Relaxed structures from a DFT study of one Sn atom on free-standing pristine monolayer InSe

They can include metastable forms and reference structures, such as a clean host or a free molecule. Learned potentials proposed many of the starting structures, and made any amorphous part.

A slab (In32Se32Sn), relaxed in r2SCAN+rVV10:
65
Lattice="16.0297 0 0 -8.0149 13.8821 0 0 0 19" pbc="T T F"
Se 9.921 1.131 5.905
Se 12.031 4.746 5.889
Se -3.947 11.553 5.928
Se 5.959 1.171 6.029
Se 13.959 1.228 6.068
Se 4.022 4.678 6.078
Se 8.011 4.674 6.058
Se -1.967 8.112 6.051
Se 2.04 8.124 6.107
Se 10.018 8.147 6.052
Se 6.024 8.152 6.096
Se 0.008 11.574 6.065
Se 4.026 11.642 6.12
Se 7.949 11.605 6.081
Se 1.912 1.254 6.15
Se 0.025 4.598 6.181
In -5.967 12.713 7.129
In 11.847 2.44 7.222
In 8.01 2.319 7.26
In 3.995 2.357 7.312
In -2.039 5.79 7.309
In 10.069 5.804 7.286
In -3.98 9.279 7.291
In -2.011 12.733 7.293
In 1.991 12.791 7.334
In 2.027 5.816 7.386
In 6.029 5.835 7.355
In 0.015 9.272 7.35
In 4.03 9.332 7.371
In 8.038 9.302 7.354
In -0.164 2.296 7.483
In 6.004 12.835 7.478
In -5.869 12.635 9.873
In 12.044 2.079 9.985
In 8.048 2.333 10.047
In 4.214 2.413 10.088
In -1.998 5.73 10.097
In 10.135 5.69 10.08
In 6.059 5.859 10.143
In -3.952 9.229 10.089
In 0.027 9.237 10.133
In 8.116 9.196 10.147
In -2.007 12.725 10.09
In 1.929 12.761 10.135
In 2.065 5.827 10.164
In 4.078 9.389 10.154
In 5.55 13.497 10.19
In -0.087 2.282 10.318
Se 7.974 11.718 11.063
Se 2.158 1.092 11.222
Se 12.102 4.425 11.323
Se 8.064 4.641 11.345
Se 6.078 1.152 11.388
Se 9.954 1.192 11.394
Se 0.043 4.673 11.428
Se 4.075 4.661 11.445
Se 10.118 8.025 11.388
Se -1.982 8.051 11.382
Se 2.074 8.158 11.413
Se 6.063 8.171 11.44
Se -4.007 11.55 11.379
Se -0.049 11.553 11.4
Se 3.985 11.706 11.419
Se 14.725 0.958 12.289
Sn -7.247 13.385 13.111

A slab (In32Se32Sn), relaxed in r2SCAN+rVV10:
65
Lattice="16.0297 0 0 -8.0149 13.8821 0 0 0 19" pbc="T T F"
Se 2.095 1.124 5.973
Se -0.001 4.684 6.016
Se 3.958 11.54 6.017
Se 8.088 11.505 5.973
Se 6.102 1.139 6.081
Se 4.022 4.624 6.087
Se 8.057 4.602 6.105
Se 10.079 8.027 6.081
Se -1.993 8.058 6.149
Se 1.997 8.101 6.067
Se 6.021 8.086 6.087
Se -3.965 11.543 6.124
Se 0.04 11.579 6.149
Se 10.197 1.198 6.444
Se 12.075 4.452 6.444
Se 14.077 1.127 6.481
In 4.061 2.283 7.313
In 0.225 2.403 7.319
In 2.002 5.792 7.341
In 8.068 9.222 7.313
In 4 9.251 7.341
In 6.046 12.485 7.319
In -6.01 12.724 7.311
In 8.03 2.326 7.443
In 6.038 5.768 7.357
In 10.015 5.764 7.443
In -3.998 9.227 7.401
In 0.016 9.245 7.391
In -1.975 12.73 7.401
In -1.926 5.769 7.475
In 2.055 12.665 7.475
In 12.161 2.233 7.927
In 4.04 2.303 10.101
In 0.301 2.606 10.066
In 2.002 5.831 10.134
In 6.015 5.781 10.14
In 3.966 9.232 10.135
In 8.039 9.231 10.101
In 5.908 12.317 10.067
In -6.044 12.744 10.103
In 7.912 2.339 10.21
In 9.945 5.86 10.21
In -4.028 9.251 10.185
In -0.008 9.259 10.18
In -2.011 12.743 10.185
In -1.968 5.808 10.262
In 2 12.682 10.262
In 11.832 2.423 10.8
Sn 14.421 0.928 11.079
Se 2.076 1.159 11.418
Se 3.998 4.621 11.375
Se 6.011 8.109 11.375
Se 8.049 11.504 11.418
Se -4.049 11.592 11.401
Se 5.951 1.158 11.485
Se 7.977 4.649 11.494
Se -2.011 8.145 11.482
Se 1.996 8.102 11.452
Se 9.987 8.149 11.485
Se -0.045 11.55 11.483
Se 9.754 1.085 11.594
Se 0.07 4.741 11.56
Se 11.951 4.891 11.594
Se 3.944 11.45 11.561
Se 13.122 1.677 13.027

A slab (In32Se32Sn), relaxed in r2SCAN+rVV10:
65
Lattice="16.0297 0 0 -8.0149 13.8821 0 0 0 19" pbc="T T F"
Se 0.593 4.677 6.055
Se -1.973 8.707 6.514
Se 13.902 1.046 7.105
Se 4.21 4.544 7.14
Se 2.017 8.116 7.138
Se 0.038 11.695 7.122
Se 9.988 1.129 7.229
Se 5.975 1.164 7.198
In -1.134 6.344 7.16
Se 10.065 7.977 7.248
Se 6.074 8.063 7.151
Se 4.045 11.547 7.189
Se 8.048 11.545 7.23
Se 1.852 1.275 7.325
Se 8.147 4.59 7.263
Se -4.089 11.656 7.265
Se 12.151 4.549 7.394
In -0.275 2.787 7.982
In 2.027 5.629 8.104
In -3.904 9.224 8.316
In -0.044 9.361 8.287
In 4.064 9.223 8.418
In 12.001 2.177 8.542
In 3.979 2.293 8.515
In 7.989 2.272 8.513
In 6.121 5.77 8.465
In 8.059 9.213 8.47
In -2 12.745 8.456
In 2.046 12.701 8.476
In 6.043 12.703 8.494
In 10.13 5.7 8.615
In -6.094 12.814 8.568
In -1.859 4.801 9.248
In 1.891 5.56 10.961
In -3.929 9.096 11.137
In -0.081 9.115 11.082
Sn 0.079 2.063 11.202
In 6.024 5.719 11.235
In 4.034 9.151 11.191
In 2.008 12.61 11.249
In -1.978 12.651 11.235
In 4.009 2.188 11.306
In 8.006 2.218 11.301
In 8.022 9.177 11.256
In 6.007 12.646 11.293
In -5.996 12.656 11.343
In 12.021 2.236 11.371
In 10.048 5.636 11.406
In -2.12 5.521 11.828
Se 1.945 7.898 12.228
Se 3.936 4.597 12.377
Se -3.961 11.402 12.448
Se -0.001 11.39 12.447
Se 6.012 8.021 12.53
Se 10.077 8.046 12.485
Se 3.999 11.437 12.525
Se 6.018 1.046 12.581
Se 9.993 1.012 12.565
Se 14.044 1.059 12.631
Se 0.164 4.365 12.622
Se 7.96 4.534 12.584
Se -1.98 8.033 12.587
Se 8.009 11.472 12.566
Se 2.088 1.026 12.72
Se 11.819 4.385 12.945

A slab (In32Se32Sn), relaxed in r2SCAN+rVV10:
65
Lattice="16.0297 0 0 -8.0149 13.8821 0 0 0 19" pbc="T T F"
Se 13.877 1.011 6.658
Se 2.039 1.081 6.696
Se 6.023 1.118 6.668
Se 12.017 4.613 6.707
Se 0.009 4.802 6.657
Se 1.977 8.128 6.748
Se -4.003 11.525 6.687
Se 3.923 11.505 6.724
Se 9.958 1.113 6.754
Se 8.007 4.601 6.764
Se 3.991 4.672 6.774
Se -2.016 8.121 6.782
Se 5.962 8.091 6.799
Se 10.01 8.07 6.767
Se 7.953 11.507 6.779
Se -0.038 11.553 6.814
In -0.094 2.367 7.596
In 4.027 2.316 7.952
In 7.96 2.275 8.029
In 11.969 2.296 7.968
In 10.023 5.748 8.028
In -2.041 5.795 8.016
In -4.029 9.264 8.042
In -6.025 12.636 7.985
In -2.066 12.732 8.017
In 2.038 5.838 8.126
In 6.021 5.772 8.052
In 0 9.239 8.081
In 3.947 9.246 8.073
In 7.998 9.194 8.055
In 5.924 12.606 8.065
In 1.986 12.694 8.057
Sn -0.197 0.749 10.01
In 1.287 3.39 9.973
In 12.011 2.29 10.745
In 4.111 2.353 10.721
In 7.98 2.283 10.825
In 10.059 5.731 10.817
In -1.956 5.757 10.798
In 6.04 5.781 10.832
In -4.006 9.23 10.835
In 8.005 9.164 10.835
In -5.969 12.502 10.765
In -2.082 12.749 10.816
In -0.022 9.287 10.877
In 3.957 9.272 10.882
In 5.788 12.469 10.881
In 1.963 12.708 10.851
In 2.065 6.145 10.954
Se 1.882 1.14 11.762
Se 14.028 1.062 11.919
Se 0.089 4.689 12.01
Se 10.018 1.161 12.076
Se 8.039 4.6 12.093
Se 12.075 4.571 12.068
Se 4.013 4.657 12.068
Se 10.03 8.039 12.101
Se -2.017 8.066 12.098
Se 5.977 8.08 12.121
Se 7.972 11.483 12.071
Se -0.084 11.62 12.106
Se 5.976 1.153 12.151
Se -3.994 11.517 12.179
Se 1.976 8.331 12.343
Se 3.839 11.501 12.29

A slab (In32Se32Sn), relaxed in r2SCAN+rVV10:
65
Lattice="16.0297 0 0 -8.0149 13.8821 0 0 0 19" pbc="T T F"
Se 13.708 0.999 6.245
Se -0.029 4.876 6.495
Se 9.868 1.111 6.699
Se 3.938 11.504 6.713
Se 1.975 1.15 6.808
Se 7.976 4.625 6.782
Se 12.017 4.664 6.751
Se -2.038 8.115 6.83
Se 1.984 8.072 6.839
Se 5.992 8.082 6.795
Se 9.998 8.104 6.775
Se -4.01 11.566 6.79
Se -0.052 11.554 6.779
Se 5.895 1.16 6.895
Se 3.96 4.578 6.941
Se 8.058 11.584 6.886
In -0.377 2.455 7.359
In 11.967 2.24 7.811
In 5.945 12.787 7.911
In -1.988 5.781 8.043
In 9.992 5.787 8.037
In 1.974 12.695 8.017
In 7.956 2.31 8.061
In 1.913 5.753 8.099
In 6.004 5.787 8.102
In 7.997 9.231 8.08
In -4.05 9.276 8.079
In -0.019 9.266 8.081
In 3.998 9.253 8.07
In -2.032 12.698 8.109
In 3.886 2.266 8.23
In -5.96 12.743 8.178
Sn -0.13 1.05 9.665
In 12.034 2.301 10.603
In 5.887 12.608 10.736
In 8.077 2.311 10.834
In 10.027 5.79 10.823
In 1.995 12.697 10.812
In -1.92 5.728 10.854
In 1.985 5.84 10.906
In 6.041 5.786 10.883
In 8.032 9.225 10.862
In -4.019 9.266 10.861
In 0.003 9.267 10.862
In 4.029 9.257 10.855
In -2.001 12.684 10.901
In 4.082 2.211 11.034
In -5.973 12.839 10.998
In 0.671 2.629 11.692
Se 14.077 1.172 11.82
Se 10.12 1.158 12.026
Se 12.051 4.55 11.997
Se 7.959 11.587 12.044
Se 4.004 4.634 12.133
Se 8.052 4.617 12.133
Se -2.006 8.066 12.087
Se 2.028 8.144 12.145
Se 10.031 8.074 12.146
Se 6.165 1.12 12.188
Se 6.019 8.098 12.156
Se -3.968 11.516 12.213
Se 3.95 11.538 12.164
Se 0.024 11.559 12.155
Se 0.041 4.977 12.535
Se 2.45 0.986 12.755

A slab (In32Se32Sn), relaxed in r2SCAN+rVV10:
65
Lattice="16.0297 0 0 -8.0149 13.8821 0 0 0 19" pbc="T T F"
Se 13.652 0.989 6.231
Se -0.034 4.93 6.477
Se 9.86 1.11 6.748
Se 3.943 11.501 6.738
Se 7.973 4.615 6.823
Se 12.02 4.646 6.8
Se -2.038 8.131 6.842
Se 5.991 8.068 6.823
Se 10.003 8.095 6.808
Se -3.993 11.555 6.822
Se -0.047 11.555 6.811
Se 5.887 1.157 6.942
Se 1.991 8.066 6.875
Se 8.063 11.574 6.92
Se 1.928 1.158 7.018
Se 3.962 4.556 6.977
In -0.526 2.548 7.335
In 11.958 2.219 7.873
In 5.947 12.8 7.935
In 7.948 2.304 8.111
In 1.915 5.741 8.127
In -1.99 5.809 8.063
In 6 5.78 8.14
In 9.989 5.779 8.074
In 7.994 9.217 8.108
In -4.046 9.265 8.112
In -0.014 9.264 8.109
In 4.006 9.255 8.102
In 1.982 12.686 8.052
In -5.938 12.671 8.237
In -2.021 12.695 8.151
In 3.917 2.276 8.323
Sn -0.007 1.037 9.507
In 12.109 2.277 10.669
In 2.019 12.694 10.846
In 5.933 12.662 10.759
In 8.083 2.304 10.884
In -1.915 5.74 10.872
In 1.99 5.812 10.935
In 6.041 5.779 10.923
In 10.031 5.779 10.857
In 8.036 9.217 10.89
In -4.008 9.255 10.895
In 0.014 9.264 10.89
In 4.044 9.264 10.886
In -1.984 12.686 10.945
In 4.074 2.218 11.12
In -5.95 12.804 11.062
In 0.542 2.556 11.665
Se 14.106 1.157 11.963
Se 12.067 4.554 12.021
Se 10.143 1.156 12.054
Se -1.993 8.066 12.122
Se 7.965 11.574 12.077
Se 6.17 1.111 12.247
Se 4.01 4.645 12.194
Se 8.057 4.614 12.174
Se 2.037 8.132 12.159
Se 6.027 8.095 12.189
Se 10.038 8.068 12.175
Se 0.045 11.555 12.187
Se 3.989 11.553 12.178
Se -3.945 11.502 12.258
Se 0.035 4.935 12.524
Se 2.384 0.99 12.769

A slab (In32Se32Sn), relaxed in r2SCAN+rVV10:
65
Lattice="16.0297 0 0 -8.0149 13.8821 0 0 0 19" pbc="T T F"
Se 2.206 1.009 6.323
Se 13.775 1.011 6.458
Se 6.049 1.11 6.712
Se 5.999 8.07 6.747
Se -3.943 11.476 6.72
Se 9.997 1.126 6.821
Se -0.039 4.525 6.773
Se 8.009 4.597 6.787
Se 1.965 8.047 6.795
Se 10.008 8.055 6.765
Se -0.007 11.508 6.771
Se 3.966 11.512 6.798
Se 7.963 11.557 6.757
Se 3.959 4.636 6.901
Se 12.046 4.589 6.923
Se -1.982 7.971 6.874
Sn -0.025 1.934 7.585
In -5.961 12.723 7.861
In 3.978 2.223 7.973
In -4.007 9.191 8.047
In 3.985 9.184 8.046
In 7.999 9.23 8.024
In -1.992 12.704 8.028
In 5.953 12.732 8.022
In 12.033 2.228 8.088
In 7.977 2.283 8.065
In 6.029 5.785 8.072
In 9.987 5.766 8.09
In -0.003 9.219 8.095
In 1.964 12.679 8.067
In -1.954 5.678 8.223
In 1.916 5.757 8.17
In 1.452 2.954 9.737
In -6.03 12.806 10.656
In 4.23 2.179 10.823
In 6.024 5.807 10.849
In 4.001 9.235 10.827
In -4.056 9.29 10.821
In 7.993 9.259 10.809
In -1.987 12.708 10.826
In 5.976 12.817 10.84
In 11.971 2.232 10.9
In 7.993 2.304 10.855
In 9.99 5.792 10.871
In -0.005 9.26 10.885
In 1.969 12.697 10.851
In 1.87 5.827 11.02
In -1.954 5.854 11.026
In -0.676 2.647 11.432
Se 1.996 1.204 11.953
Se 4.007 4.565 12.013
Se -4.082 11.636 12.018
Se 8.033 11.63 11.983
Se 9.95 1.124 12.139
Se 7.996 4.615 12.143
Se 11.999 4.595 12.114
Se 6.011 8.116 12.129
Se 9.988 8.12 12.119
Se 4.008 11.554 12.07
Se 6.116 1.068 12.237
Se -2.071 8.215 12.17
Se 2.02 8.182 12.201
Se -0.019 11.561 12.155
Se 13.67 0.972 12.522
Se -0.061 5.024 12.676

A slab (In32Se32Sn), relaxed in r2SCAN+rVV10:
65
Lattice="16.0297 0 0 -8.0149 13.8821 0 0 0 19" pbc="T T F"
Se 1.963 1.18 5.511
Se 13.77 1.122 6.314
Se -0.098 4.867 6.313
Se 3.954 4.698 6.606
Se 7.927 11.578 6.606
Se 7.985 4.606 6.744
Se 11.962 4.662 6.704
Se 6.004 8.101 6.687
Se 10.022 8.134 6.744
Se 1.948 8.152 6.701
Se 3.933 11.589 6.701
Se 9.888 1.188 6.828
Se -2.097 8.195 6.828
Se -0.132 11.644 6.85
Se 5.897 1.144 6.932
Se -4.054 11.673 6.931
In 0 2.315 7.045
In 3.548 2.233 7.428
In -6.172 13.163 7.43
In 1.873 5.764 7.841
In 5.963 12.847 7.841
In 12.028 2.312 7.908
In -2 5.779 7.907
In 3.989 9.265 7.949
In 5.963 5.781 7.963
In 9.975 5.809 8.007
In -0.026 9.298 8.04
In 7.993 9.297 7.962
In 1.953 12.725 8.039
In 7.912 2.363 8.138
In -4.103 9.318 8.138
In -2.073 12.764 8.295
Sn 1.481 1.46 9.282
In 1.98 5.619 10.642
In 6.142 12.828 10.641
In 12.133 2.302 10.707
In -1.939 5.693 10.707
In 6.043 5.708 10.744
In 4.081 9.212 10.719
In 8.097 9.264 10.743
In 10.021 5.782 10.794
In 0.098 9.184 10.811
In 2.113 12.675 10.811
In 8.024 2.282 10.915
In -3.976 9.262 10.915
In -1.846 12.633 11.086
In 3.867 1.764 11.521
In -5.604 13.119 11.52
In 0.312 2.132 11.778
Se 4.001 4.412 11.854
Se 8.198 11.68 11.853
Se 10.139 1.148 12.018
Se 12.059 4.606 11.992
Se 2.124 7.936 11.954
Se -1.936 7.996 12.017
Se 6.076 8.06 11.997
Se 4.207 11.544 11.954
Se 8.03 4.636 12.109
Se 10.018 8.079 12.109
Se 13.975 1.087 12.184
Se 0.034 4.705 12.184
Se 0.227 11.437 12.188
Se 6.263 1.028 12.435
Se -3.77 11.412 12.436
Se 2.013 1.15 13.489

A slab (In32Se32Sn), relaxed in r2SCAN+rVV10:
65
Lattice="16.0297 0 0 -8.0149 13.8821 0 0 0 19" pbc="T T F"
Se -0.031 4.67 5.928
Se 5.893 8.008 5.904
Se 10.077 8.028 5.888
Se 3.945 4.557 6.03
Se 1.993 1.01 6.147
Se 6.014 1.126 6.079
Se 10.024 1.125 6.095
Se 13.977 1.065 6.084
Se 8.006 4.583 6.058
Se 12.016 4.586 6.05
Se -2.022 8.106 6.05
Se 1.964 8.084 6.063
Se 4.033 11.53 6.118
Se 7.995 11.458 6.066
Se -0.007 11.569 6.106
Se -4.071 11.588 6.183
In -0.034 2.341 7.131
In 7.989 9.023 7.221
In 3.988 2.262 7.312
In -2.017 5.779 7.291
In 1.958 5.757 7.293
In 5.965 5.76 7.259
In 10.014 5.8 7.285
In -4.069 9.203 7.308
In -0.025 9.242 7.349
In 4.009 9.192 7.333
In 8.02 2.286 7.355
In 12.026 2.294 7.354
In -2.012 12.712 7.386
In 2.035 12.689 7.37
In -6.159 12.577 7.483
In 6.055 12.647 7.476
In -0.048 2.467 9.874
In 5.998 5.786 10.046
In 7.775 9.374 9.985
In 8.057 2.3 10.144
In 4.147 2.426 10.088
In 11.974 2.414 10.146
In -2.045 5.829 10.088
In 1.954 5.767 10.089
In 9.949 5.915 10.079
In 3.953 9.157 10.134
In -4.098 9.271 10.096
In -0.049 9.271 10.132
In 6.399 11.923 10.188
In -1.984 12.741 10.164
In 2.108 12.703 10.153
In -6.129 12.654 10.319
Se 14.089 1.03 11.057
Se 1.978 1.308 11.231
Se 8.004 4.646 11.346
Se 9.837 8.251 11.321
Se 10.06 1.148 11.44
Se 6.026 1.183 11.444
Se -0.062 4.623 11.379
Se 3.989 4.672 11.386
Se 11.963 4.732 11.387
Se 1.919 8.048 11.4
Se 5.962 8.008 11.391
Se -2.081 8.124 11.38
Se 4.066 11.464 11.42
Se -3.995 11.567 11.427
Se 0.04 11.583 11.412
Se 8.142 12.256 12.287
Sn -0.102 0.894 13.112

A slab (In32Se32Sn), relaxed in r2SCAN+rVV10:
65
Lattice="16.0297 0 0 -8.0149 13.8821 0 0 0 19" pbc="T T F"
Se 6.079 1.134 6.146
Se 2.044 1.173 6.22
Se -0.003 4.614 6.25
Se 4.045 4.699 6.181
Se 8.049 4.684 6.224
Se 1.992 8.099 6.241
Se -2.013 8.077 6.291
Se 9.998 8.143 6.339
Se 6.047 8.16 6.262
Se -4.003 11.563 6.262
Se 0.009 11.558 6.268
Se 10.093 1.165 6.357
Se 14.06 1.21 6.371
Se 12.017 4.604 6.382
Se 4.022 11.601 6.372
Se 7.963 11.668 6.389
In 4.093 2.352 7.385
In 8.016 2.354 7.465
In 2.009 5.77 7.499
In 6.039 5.826 7.504
In -0.001 9.244 7.548
In 3.997 9.228 7.534
In -1.994 12.745 7.514
In -5.966 12.777 7.542
In 0.104 2.345 7.632
In -1.969 5.769 7.584
In 10.01 5.811 7.594
In -3.987 9.269 7.575
In 8.001 9.333 7.589
In 1.972 12.719 7.604
In 12.075 2.309 7.696
In 5.967 12.827 7.68
In 4.215 2.394 10.149
In 7.966 2.364 10.232
In 1.974 5.679 10.284
In 6.048 5.846 10.294
In 3.929 9.127 10.302
In -0.024 9.201 10.337
In -2.011 12.736 10.31
In -5.914 12.792 10.319
In 0.006 2.056 10.421
In -1.973 5.711 10.367
In 10.005 5.82 10.38
In -3.991 9.242 10.357
In 7.974 9.328 10.388
In 1.911 12.682 10.384
In 11.942 2.273 10.507
In 5.753 12.793 10.479
Se 2.38 1.211 11.529
Se 4.062 4.643 11.526
Se 9.812 1.148 11.598
Se 6.06 1.176 11.555
Se 0.019 4.503 11.591
Se 7.995 4.639 11.596
Se -2.013 8.039 11.626
Se 1.949 7.974 11.589
Se 5.998 8.133 11.632
Se 9.987 8.164 11.64
Se 3.844 11.365 11.623
Se -0.081 11.508 11.627
Se -3.99 11.554 11.617
Se 12.005 4.648 11.667
Se 7.985 11.796 11.65
Se 12.946 0.665 12.344
Sn 15.556 0.65 12.854

A slab (In32Se32Sn), relaxed in r2SCAN+rVV10:
65
Lattice="16.0297 0 0 -8.0149 13.8821 0 0 0 19" pbc="T T F"
Se 0.101 5.139 6.338
Se 2.236 1.064 6.523
Se 14.268 1.521 6.664
Se 6.128 1.171 6.753
Se 8.034 4.648 6.817
Se 4.032 4.673 6.786
Se 11.994 4.726 6.814
Se 9.985 8.156 6.844
Se -2.033 8.262 6.79
Se 2.04 8.275 6.77
Se -4.066 11.623 6.88
Se 0.057 11.661 6.916
Se 10.126 1.139 6.999
Se 6.003 8.157 6.966
Se 4.074 11.638 7.057
Se 7.833 11.622 7.073
In 0.42 2.774 7.418
In -1.909 5.881 7.9
In 4.074 2.301 7.975
In 12.183 2.415 7.996
In 2.022 5.936 7.973
In 8.046 2.35 8.115
In 6.027 5.787 8.112
In 9.991 5.853 8.118
In -4.046 9.308 8.133
In 0.01 9.313 8.107
In -6.094 12.823 8.109
In -2.019 12.783 8.096
In 3.965 9.275 8.236
In 8.039 9.262 8.241
In 2.045 12.718 8.319
In 5.919 12.097 8.849
Sn 14.351 0.943 9.471
In 0.442 2.655 10.212
In -1.978 5.752 10.69
In 4.012 2.288 10.767
In 1.959 5.802 10.763
In 7.948 2.301 10.892
In 10.001 5.739 10.894
In 6.015 5.767 10.892
In -4.065 9.236 10.912
In -0.042 9.217 10.898
In -6.131 12.748 10.91
In -2.069 12.731 10.876
In 12.047 2.111 11.034
In 3.893 9.164 11.028
In 8.055 9.202 11.033
In 1.966 12.601 11.108
In 5.833 12.177 11.644
Se 1.881 1.282 11.958
Se -0.032 4.535 11.959
Se 12.09 4.545 12.009
Se 3.949 4.605 12.038
Se -2.052 8.003 12.09
Se -4.08 11.587 12.133
Se 9.926 1.135 12.196
Se 5.947 1.157 12.163
Se 8.004 4.598 12.19
Se 1.873 7.974 12.227
Se 5.984 8.05 12.221
Se -0.155 11.511 12.217
Se 10.063 7.99 12.257
Se 13.845 0.788 12.404
Se 8.214 11.409 12.493
Se 3.62 11.227 12.662

A slab (In32Se32Sn), relaxed in r2SCAN+rVV10:
65
Lattice="16.0297 0 0 -8.0149 13.8821 0 0 0 19" pbc="T T F"
Sn 15.562 0.653 6.145
Se 12.956 0.673 6.662
Se 12.01 4.656 7.336
Se 7.989 11.801 7.346
Se 6.062 1.184 7.446
Se 9.816 1.157 7.401
Se 0.024 4.516 7.408
Se 8 4.647 7.405
Se -2.01 8.046 7.374
Se 1.952 7.983 7.406
Se 6.002 8.138 7.368
Se 9.99 8.172 7.363
Se 3.851 11.372 7.377
Se -0.078 11.516 7.371
Se -3.987 11.562 7.384
Se 2.384 1.217 7.472
Se 4.066 4.65 7.474
In 11.943 2.281 8.498
In 5.762 12.799 8.522
In 0.017 2.071 8.576
In -1.969 5.719 8.635
In 10.009 5.827 8.623
In -3.987 9.25 8.645
In 7.976 9.335 8.615
In 1.917 12.69 8.61
In 1.98 5.69 8.715
In 6.052 5.852 8.707
In 3.933 9.132 8.697
In -0.02 9.208 8.661
In -2.007 12.743 8.689
In -5.913 12.798 8.681
In 7.97 2.372 8.767
In 4.219 2.402 8.854
In 12.079 2.316 11.307
In 5.974 12.836 11.32
In 0.107 2.351 11.365
In -1.965 5.778 11.418
In 10.013 5.819 11.409
In -3.983 9.275 11.427
In 8.004 9.34 11.414
In 1.975 12.727 11.39
In 8.019 2.361 11.534
In 2.014 5.779 11.501
In 6.043 5.834 11.497
In 4.001 9.233 11.464
In 0.003 9.251 11.451
In -5.963 12.783 11.458
In -1.99 12.753 11.485
In 4.098 2.36 11.617
Se 10.097 1.171 12.641
Se 14.064 1.218 12.631
Se 12.021 4.611 12.62
Se 4.026 11.608 12.621
Se 7.967 11.675 12.615
Se 0.002 4.621 12.747
Se -2.008 8.085 12.711
Se 6.05 8.167 12.741
Se 10.003 8.151 12.663
Se -3.998 11.571 12.739
Se 0.014 11.565 12.729
Se 2.047 1.181 12.778
Se 4.05 4.707 12.82
Se 8.053 4.69 12.777
Se 1.996 8.108 12.759
Se 6.084 1.141 12.855

A slab (In32Se32Sn), relaxed in r2SCAN+rVV10:
65
Lattice="16.0297 0 0 -8.0149 13.8821 0 0 0 19" pbc="T T F"
Se 2.087 1.128 6.133
Se 0.034 4.702 6.131
Se 6.077 1.143 6.215
Se 4.081 4.647 6.184
Se 2.038 8.149 6.195
Se 6.072 8.113 6.243
Se 14.07 1.162 6.327
Se 8.082 4.638 6.252
Se -1.99 8.1 6.257
Se 10.04 8.083 6.314
Se -3.989 11.559 6.258
Se 0.035 11.577 6.265
Se 10.113 1.165 6.408
Se 12.06 4.544 6.395
Se 4.073 11.624 6.394
Se 7.98 11.601 6.381
In 4.052 2.317 7.434
In 0.143 2.387 7.403
In 2.055 5.811 7.418
In 8.033 2.333 7.536
In -1.94 5.785 7.526
In 6.067 5.794 7.508
In 4.051 9.237 7.516
In 0.029 9.253 7.52
In -1.98 12.727 7.526
In -5.973 12.756 7.522
In 10.055 5.768 7.599
In -3.979 9.257 7.556
In 8.039 9.254 7.589
In 2.003 12.707 7.623
In 12.133 2.258 7.736
In 6.039 12.811 7.72
In -0.109 2.304 10.154
In 4.044 2.351 10.221
In 2.093 5.818 10.199
In 7.949 2.322 10.305
In -1.964 5.779 10.309
In 6.078 5.798 10.299
In 0.005 9.229 10.312
In 4.005 9.172 10.284
In -3.997 9.251 10.34
In -6.007 12.738 10.304
In -2.02 12.722 10.315
In 10.061 5.748 10.387
In 8.026 9.258 10.377
In 1.945 12.675 10.4
In 5.909 12.745 10.54
In 12.033 2.168 10.56
Se 2.077 1.185 11.519
Se 4.048 4.641 11.524
Se 0.116 4.726 11.513
Se 9.84 1.124 11.638
Se 5.961 1.16 11.571
Se 8.029 4.615 11.625
Se 12.106 4.59 11.648
Se -1.997 8.079 11.597
Se 2.009 8.058 11.568
Se 6.02 8.084 11.614
Se 10.042 8.086 11.632
Se 3.906 11.398 11.63
Se -0.07 11.517 11.629
Se -4.024 11.571 11.594
Se 8.035 11.602 11.641
Se 13.135 0.592 12.398
Sn -0.641 1.962 12.868

A slab (In32Se32Sn), relaxed in r2SCAN+rVV10:
65
Lattice="16.0297 0 0 -8.0149 13.8821 0 0 0 19" pbc="T T F"
Se -0.598 4.672 6.054
Se 1.969 8.701 6.514
Se 2.125 1.039 7.104
Se 11.815 4.537 7.142
Se -2.022 8.11 7.138
Se -0.042 11.689 7.122
Se 6.038 1.122 7.229
Se 10.051 1.157 7.2
In 1.13 6.339 7.16
Se 5.961 7.97 7.249
Se 9.951 8.057 7.152
Se -4.049 11.54 7.19
Se 7.977 11.538 7.231
Se 14.174 1.269 7.328
Se 7.879 4.583 7.264
Se 4.085 11.651 7.267
Se 3.875 4.543 7.396
In 0.272 2.781 7.98
In -2.031 5.623 8.104
In 3.901 9.218 8.317
In 0.039 9.355 8.287
In -4.068 9.216 8.418
In 4.025 2.17 8.542
In 8.036 2.266 8.514
In 12.046 2.287 8.518
In 9.904 5.763 8.466
In 7.966 9.207 8.471
In -6.047 12.696 8.495
In -2.05 12.694 8.476
In 1.995 12.738 8.458
In 5.896 5.693 8.617
In 6.09 12.808 8.57
In 1.852 4.793 9.249
In -1.896 5.552 10.961
In 0.077 9.108 11.083
In 3.924 9.089 11.137
Sn -0.087 2.055 11.203
In 10.001 5.712 11.236
In -4.039 9.144 11.192
In -2.013 12.603 11.25
In 1.973 12.644 11.237
In 8.019 2.211 11.303
In 12.016 2.181 11.309
In 8.003 9.17 11.257
In -6.012 12.64 11.294
In 5.991 12.649 11.346
In 4.003 2.23 11.372
In 5.977 5.63 11.407
In 2.115 5.513 11.828
Se -1.95 7.891 12.228
Se 12.089 4.59 12.379
Se -0.004 11.383 12.448
Se 5.948 8.039 12.486
Se 10.013 8.014 12.53
Se -4.004 11.43 12.525
Se 3.956 11.394 12.45
Se 6.031 1.005 12.565
Se 10.006 1.038 12.584
Se 1.98 1.053 12.631
Se -0.169 4.357 12.621
Se 8.065 4.527 12.585
Se 1.976 8.026 12.587
Se 8.016 11.466 12.567
Se 13.936 1.019 12.724
Se 4.206 4.378 12.946
